Relaxed structures: Re on Ga2AsP(001)

The contact is strained to fit the semiconductor's face, in one or more orientations, and the learned potential PET-MAD chose the terminations. DFT then relaxed each cell, with the semiconductor's middle held.

A periodic cell with two interfaces (As20Ga43P25Re72), relaxed in r2SCAN:
160
Lattice="3.9304 3.9307 0 -11.7912 7.8615 0 -6.1165 2.2821 37.8946" pbc="T T T"
As 0 1.965 1.39
As -7.861 5.896 1.39
As -3.93 5.896 1.39
As 0 5.896 1.39
As -7.861 9.827 1.39
Ga -1.965 1.965 2.83
Ga -5.896 5.896 2.83
Ga -1.965 5.896 2.83
Ga -9.826 9.827 2.83
Ga -5.896 9.827 2.83
P -5.896 3.931 4.172
P -1.965 3.931 4.172
P 1.965 3.931 4.172
P -9.826 7.861 4.172
P -5.896 7.862 4.172
Ga -3.93 3.931 5.513
Ga 0 3.931 5.513
Ga -11.791 7.861 5.513
Ga -7.861 7.862 5.513
Ga -3.93 7.862 5.513
As -0.191 1.967 6.899
As -3.756 5.895 6.922
As -7.898 5.936 6.982
As 0.058 5.894 7.003
As -7.807 9.8 6.975
Ga -5.748 6.127 8.141
Ga -9.979 9.629 8.084
Ga -1.913 6.209 8.459
Ga -1.907 1.73 8.585
Ga -8.203 5.828 9.467
Ga -7.621 9.917 9.463
P -6.241 4.37 9.772
P -9.597 11.363 9.8
P -9.935 8.06 9.947
Ga -3.039 3.406 9.961
P -5.867 7.751 9.958
P -1.056 4.905 10.269
Re -7.901 7.904 11.203
Re -1.371 1.432 11.38
Re 0.499 3.439 11.434
Re -5.964 9.91 11.361
Re -4.625 4.702 11.453
Re -2.608 6.549 11.484
Re -7.251 5.303 12.129
Re -10.585 8.636 12.129
Re -8.614 10.59 12.098
Re -3.952 2.101 12.201
Re -5.26 7.268 12.165
Re -2.018 4.035 12.277
Re -8.897 6.962 13.613
Re -6.964 8.927 13.606
Re -5.623 3.74 13.705
Re -12.156 10.208 13.722
Re -10.188 12.182 13.664
Re -3.675 5.701 13.777
Re -11.518 7.603 14.441
Re -9.562 9.604 14.439
Re -3.016 3.051 14.549
Re -1.014 5.011 14.511
Re -6.286 6.307 14.453
Re -4.337 8.32 14.474
Re -9.892 5.995 16.013
Re -7.918 7.95 16.015
Re -4.653 4.678 16.095
Re -2.674 6.651 16.079
Re -13.16 9.255 16.059
Re -11.198 11.238 16.053
Re -7.279 5.348 16.826
Re -5.308 7.304 16.828
Re -10.534 8.599 16.812
Re -8.586 10.579 16.81
Re -3.99 2.053 16.866
Re -2.03 4.034 16.861
Re -5.642 3.706 18.429
Re -3.668 5.671 18.43
Re -8.902 6.972 18.398
Re -6.944 8.956 18.394
Re -12.177 10.245 18.407
Re -10.205 12.199 18.409
Re -3.011 3.035 19.203
Re -1.046 5.021 19.206
Re -6.282 6.32 19.201
Re -11.516 7.619 19.171
Re -4.321 8.295 19.189
Re -9.549 9.585 19.18
Re -4.658 4.688 20.777
Re -9.886 5.999 20.785
Re -2.7 6.653 20.783
Re -7.909 7.957 20.764
Re -13.149 9.264 20.762
Re -11.2 11.232 20.771
Re -2.023 4.013 21.518
Re -5.309 7.3 21.541
Re -10.53 8.624 21.519
Re -8.575 10.583 21.53
Re -3.992 2.05 21.562
Re -7.277 5.352 21.559
Re -5.671 3.72 23.089
Re -3.654 5.633 23.092
Re -8.91 7.022 23.105
Re -6.926 8.914 23.113
Re -12.178 10.248 23.062
Re -10.192 12.184 23.057
Re -1.025 4.971 23.831
Re -11.505 7.636 23.806
Re -4.354 8.288 23.838
Re -2.993 3.053 23.853
Re -6.248 6.289 23.886
Re -9.606 9.667 23.882
P -4.928 3.002 25.215
P -8.279 6.199 25.286
P -4.179 6.464 25.298
P -11.611 9.427 25.288
P -7.615 9.751 25.287
Ga -14.786 8.962 25.625
Ga -13.174 11.212 25.825
Ga -6.2 6.234 26.656
Ga -9.723 9.971 26.662
Ga -9.935 6.141 26.973
Ga -2.439 6.293 26.973
As -13.995 8.149 27.907
As -2.171 4.166 28.082
As -9.998 8.158 28.24
As -6.19 4.367 28.254
As -6.092 8.077 28.27
Ga -12.062 8.245 29.516
Ga -11.989 12.096 29.499
Ga -4.137 4.21 29.574
Ga -8.09 4.243 29.719
Ga -8.067 8.178 29.683
P -15.931 10.111 30.913
P -12.02 10.165 30.916
P -8.093 10.196 30.923
P -8.092 6.219 31.004
P -4.133 6.17 30.961
Ga -10.047 6.213 32.285
Ga -6.117 6.213 32.285
Ga -2.186 6.213 32.285
Ga -13.977 10.144 32.285
Ga -10.047 10.144 32.285
As -6.117 4.248 33.724
As -13.977 8.178 33.724
As -10.047 8.178 33.724
As -6.117 8.178 33.724
As -13.977 12.109 33.724
Ga -8.082 4.248 35.163
Ga -4.151 4.247 35.163
Ga -12.012 8.178 35.163
Ga -8.082 8.178 35.163
Ga -12.012 12.109 35.163
P -8.082 6.213 36.505
P -4.151 6.213 36.505
P -15.943 10.144 36.505
P -12.012 10.144 36.505
P -8.082 10.144 36.505
Ga -10.047 6.213 37.846
Ga -6.117 6.213 37.846
Ga -2.186 6.213 37.846
Ga -13.977 10.144 37.846
Ga -10.047 10.144 37.846

A periodic cell with two interfaces (As25Ga45P26Re72), relaxed in r2SCAN:
168
Lattice="3.9304 3.9307 0 -11.7912 7.8615 0 1.2027 -3.5155 40.1886" pbc="T T T"
As 0 1.965 1.39
As -7.861 5.896 1.39
As -3.93 5.896 1.39
As 0 5.896 1.39
As -7.861 9.827 1.39
Ga -1.965 1.965 2.83
Ga 1.965 1.965 2.83
Ga -5.896 5.896 2.83
Ga -1.965 5.896 2.83
Ga -5.896 9.827 2.83
P -5.896 3.931 4.172
P -1.965 3.931 4.172
P 1.965 3.931 4.172
P -9.826 7.861 4.172
P -5.896 7.862 4.172
Ga 0 0 5.513
Ga -3.93 3.931 5.513
Ga 0 3.931 5.513
Ga -7.861 7.862 5.513
Ga -3.93 7.862 5.513
As 0.01 1.967 6.919
As -0.024 5.9 6.941
As -7.852 5.896 6.979
As -3.932 5.908 6.955
As -7.847 9.814 6.953
Ga -1.961 1.965 8.318
Ga 1.963 1.957 8.361
Ga -5.874 5.923 8.428
Ga -1.978 5.929 8.408
Ga -5.895 9.795 8.423
P -1.945 3.899 9.673
P 1.986 3.949 9.658
P -9.889 7.863 9.711
P -5.844 3.967 9.77
P -5.873 7.858 9.848
Ga 0.034 3.904 10.96
Ga -0.054 0.05 11.093
Ga -3.841 3.864 11.104
Ga -7.944 7.951 11.058
Ga -3.844 7.984 11.213
As 0.03 2.02 12.538
As 3.477 2.046 12.544
As -3.25 5.88 12.476
As -3.86 1.827 12.582
As -8.429 6.119 12.648
P -5.687 5.444 12.966
Re 1.738 2.099 14.421
Re -1.601 5.369 14.465
Re -0.265 0.103 14.648
Re -6.819 6.721 14.636
Re -0.962 2.711 14.736
Re 1.013 4.685 14.733
Re -9.485 7.292 14.742
Re -3.553 3.371 14.751
Re -6.188 3.996 14.773
Re -4.857 8.603 14.762
Re -7.465 9.274 14.787
Re -4.182 5.997 14.851
Re 2.78 0.977 16.822
Re 0.194 1.632 16.762
Re -2.45 2.241 16.845
Re -5.068 2.905 16.84
Re 2.148 3.557 16.799
Re -0.487 4.248 16.833
Re -8.345 6.207 16.829
Re 0.824 -1.011 16.866
Re -3.076 4.875 16.878
Re -5.743 5.546 16.867
Re -6.367 8.156 16.918
Re -3.757 7.507 16.97
Re -0.27 0.117 19.118
Re -2.897 0.755 19.126
Re -0.929 2.725 19.124
Re -9.437 7.316 19.147
Re 1.69 2.07 19.188
Re -3.551 3.383 19.165
Re -6.16 4.04 19.195
Re -8.785 4.7 19.206
Re -1.583 5.349 19.229
Re -4.212 6.001 19.192
Re -6.826 6.652 19.231
Re -7.481 9.279 19.161
Re 0.842 -0.996 21.348
Re 0.18 1.612 21.31
Re 2.164 3.594 21.289
Re -0.464 4.232 21.348
Re -3.092 4.882 21.347
Re -6.369 8.167 21.34
Re 2.812 0.959 21.37
Re -2.439 2.271 21.352
Re -5.051 2.922 21.359
Re -5.713 5.546 21.42
Re -8.336 6.198 21.37
Re -3.751 7.513 21.411
Re -2.871 0.76 23.616
Re 1.69 2.091 23.55
Re -0.943 2.726 23.614
Re -0.256 0.096 23.689
Re -3.567 3.374 23.741
Re -6.158 4.026 23.664
Re -8.794 4.7 23.744
Re -1.594 5.352 23.692
Re -4.195 5.972 23.689
Re -6.838 6.667 23.691
Re -9.426 7.312 23.662
Re -7.471 9.256 23.659
Re 2.813 0.994 25.688
Re -2.429 2.296 25.691
Re -7.693 3.526 25.722
Re -0.444 4.195 25.725
Re -5.715 5.542 25.738
Re 0.893 -1.074 25.77
Re 0.214 1.656 25.758
Re -1.799 -0.373 25.851
Re -5.077 2.916 26.027
Re -3.106 4.834 26.064
Re -8.325 6.216 26.061
Re -6.408 8.154 26.078
P -0.196 0.178 27.531
P -8.477 4.532 27.75
P -1.257 5.16 27.726
P -4.898 4.539 27.763
P -8.402 7.889 27.761
Ga -2.921 0.06 28.223
Ga -6.487 8.231 29.1
Ga 1.458 0.346 29.192
Ga -2.958 4.388 29.162
Ga -6.685 4.35 29.29
As -2.731 2.182 30.15
As 1.202 2.476 30.282
As 1.232 -1.616 30.546
As -6.619 6.344 30.617
As -2.77 6.299 30.629
Ga -0.813 2.374 31.729
Ga -4.576 2.318 31.821
Ga -0.818 -1.486 31.861
Ga -8.622 6.334 31.984
Ga -4.689 6.305 32.061
P -0.764 0.462 33.199
P 3.149 0.47 33.238
P -4.676 4.276 33.248
P -0.757 4.304 33.189
P -8.621 4.37 33.302
Ga -2.728 0.415 34.579
Ga 1.203 0.415 34.579
Ga -6.658 4.346 34.579
Ga -2.728 4.346 34.579
Ga -6.658 8.277 34.579
As 1.203 -1.55 36.018
As -6.658 2.381 36.018
As -2.728 2.381 36.018
As 1.203 2.381 36.018
As -6.658 6.311 36.018
Ga -0.762 -1.55 37.457
Ga -4.693 2.381 37.457
Ga -0.762 2.381 37.457
Ga -8.623 6.311 37.457
Ga -4.693 6.311 37.457
P -0.762 0.415 38.799
P 3.168 0.415 38.799
P -8.623 4.346 38.799
P -4.693 4.346 38.799
P -0.762 4.346 38.799
Ga -2.728 0.415 40.14
Ga 1.203 0.415 40.14
Ga -6.658 4.346 40.14
Ga -2.728 4.346 40.14
Ga -6.658 8.277 40.14

A periodic cell with two interfaces (As20Ga43P26Re71), relaxed in r2SCAN:
160
Lattice="-7.8608 3.9307 0 -3.9304 -7.8615 0 -2.6039 2.1426 38.1569" pbc="T T T"
As -3.93 -5.896 1.39
As -7.861 -1.965 1.39
As -3.93 -1.965 1.39
As -7.861 1.965 1.39
As -3.93 1.965 1.39
Ga -5.896 -5.896 2.83
Ga -9.826 -1.965 2.83
Ga -5.896 -1.965 2.83
Ga -1.965 -1.965 2.83
Ga -5.896 1.965 2.83
P -9.826 -3.931 4.172
P -5.896 -3.931 4.172
P -9.826 0 4.172
P -5.896 0 4.172
P -1.965 0 4.172
Ga -7.861 -3.931 5.513
Ga -3.93 -3.931 5.513
Ga -7.861 0 5.513
Ga -3.93 0 5.513
Ga -7.861 3.931 5.513
As -3.903 -5.885 6.905
As -3.877 1.97 6.926
As -7.881 -1.986 7.038
As -3.957 -1.964 6.965
As -7.924 1.992 7.011
Ga -5.879 1.394 8.209
Ga -5.883 -1.199 8.288
Ga -5.819 -6.063 8.363
Ga -9.903 -2.186 8.489
Ga -2.053 -2.097 8.511
P -2.276 -0.075 9.782
P -9.734 -0.205 9.926
Ga -10.988 -3.83 10.081
P -7.777 -3.511 10.309
Ga -7.395 0.189 10.294
P -4.853 2.263 10.274
P -5.154 -4.997 10.411
P -5.096 -1.354 10.562
Re -3.94 0.537 11.615
Re -5.894 -3.231 11.791
Re -8.566 -1.909 11.829
Re -11.162 -0.669 11.813
Re -9.113 3.316 11.801
Re -6.577 2.011 11.867
Re -8.21 -4.546 12.545
Re -6.287 -0.623 12.539
Re -8.922 0.757 12.54
Re -5.626 -5.9 12.566
Re -10.86 -3.198 12.639
Re -3.587 -1.98 12.563
Re -4.645 -3.925 14.118
Re -7.252 -2.613 14.101
Re -2.672 0.036 14.073
Re -5.214 1.298 14.067
Re -9.843 -1.258 14.166
Re -7.891 2.616 14.196
Re -6.916 -5.219 14.839
Re -9.515 -3.911 14.847
Re -4.938 -1.296 14.83
Re -12.158 -2.589 14.87
Re -7.567 0.036 14.875
Re -10.174 1.322 14.879
Re -5.927 -3.229 16.459
Re -8.541 -1.94 16.47
Re -11.18 -0.628 16.471
Re -3.973 0.653 16.453
Re -6.562 1.981 16.456
Re -9.22 3.308 16.456
Re -5.613 -5.869 17.18
Re -8.209 -4.58 17.171
Re -10.837 -3.266 17.186
Re -3.64 -1.954 17.194
Re -6.246 -0.623 17.19
Re -8.884 0.677 17.213
Re -4.623 -3.906 18.782
Re -7.226 -2.604 18.789
Re -9.851 -1.287 18.79
Re -2.648 0.031 18.8
Re -5.261 1.342 18.795
Re -7.888 2.64 18.782
Re -6.908 -5.221 19.506
Re -9.497 -3.89 19.489
Re -12.157 -2.616 19.505
Re -4.936 -1.287 19.522
Re -7.591 0.002 19.528
Re -10.178 1.361 19.571
Re -5.916 -3.258 21.13
Re -11.185 -0.608 21.082
Re -3.967 0.668 21.148
Re -6.597 1.972 21.117
Re -8.544 -1.928 21.177
Re -9.221 3.294 21.153
Re -5.624 -5.836 21.828
Re -8.233 -4.6 21.833
Re -10.808 -3.259 21.753
Re -3.674 -1.934 21.893
Re -6.258 -0.629 21.859
Re -8.85 0.683 21.943
Re -4.58 -3.94 23.444
Re -7.152 -2.679 23.405
Re -9.899 -1.268 23.385
Re -2.706 0.023 23.441
Re -5.295 1.3 23.427
Re -7.789 2.669 23.432
P -12.16 -2.728 23.665
Re -9.384 -3.872 24.109
Re -6.957 -5.193 24.244
Re -4.99 -1.226 24.196
Re -7.659 -0.105 24.211
Re -10.211 1.513 24.29
P -8.839 -1.936 25.461
P -8.165 1.752 25.592
P -4.981 2.228 25.617
P -4.248 -2.946 25.656
Ga -12.566 -1.428 25.762
Ga -6.532 -1.499 26.439
Ga -10.253 2.036 26.935
Ga -6.852 -5.637 26.961
Ga -10.562 -1.787 27.111
Ga -6.588 2.117 27.352
As -6.61 -3.56 28.231
As -10.5 4.097 28.288
As -6.524 0.025 28.47
As -10.394 0.185 28.522
As -10.487 -3.705 28.569
Ga -12.506 0.213 29.771
Ga -8.433 -3.726 29.87
Ga -8.463 0.147 29.949
Ga -4.537 0.13 29.857
Ga -8.584 4.134 29.876
P -4.57 -1.809 31.206
P -12.462 -1.747 31.177
P -4.549 2.131 31.177
P -8.503 2.156 31.212
P -8.496 -1.806 31.255
Ga -6.534 -5.719 32.547
Ga -10.465 -1.788 32.547
Ga -6.534 -1.788 32.547
Ga -10.465 2.143 32.547
Ga -6.534 2.143 32.547
As -10.465 -3.753 33.986
As -6.534 -3.754 33.986
As -10.465 0.177 33.986
As -6.534 0.177 33.986
As -10.465 4.108 33.986
Ga -8.5 -3.754 35.426
Ga -12.43 0.177 35.426
Ga -8.5 0.177 35.426
Ga -4.569 0.177 35.426
Ga -8.5 4.108 35.426
P -12.43 -1.788 36.767
P -8.5 -1.788 36.767
P -4.569 -1.788 36.767
P -8.5 2.143 36.767
P -4.569 2.143 36.767
Ga -6.534 -5.719 38.108
Ga -10.465 -1.788 38.108
Ga -6.534 -1.788 38.108
Ga -10.465 2.143 38.108
Ga -6.534 2.143 38.108
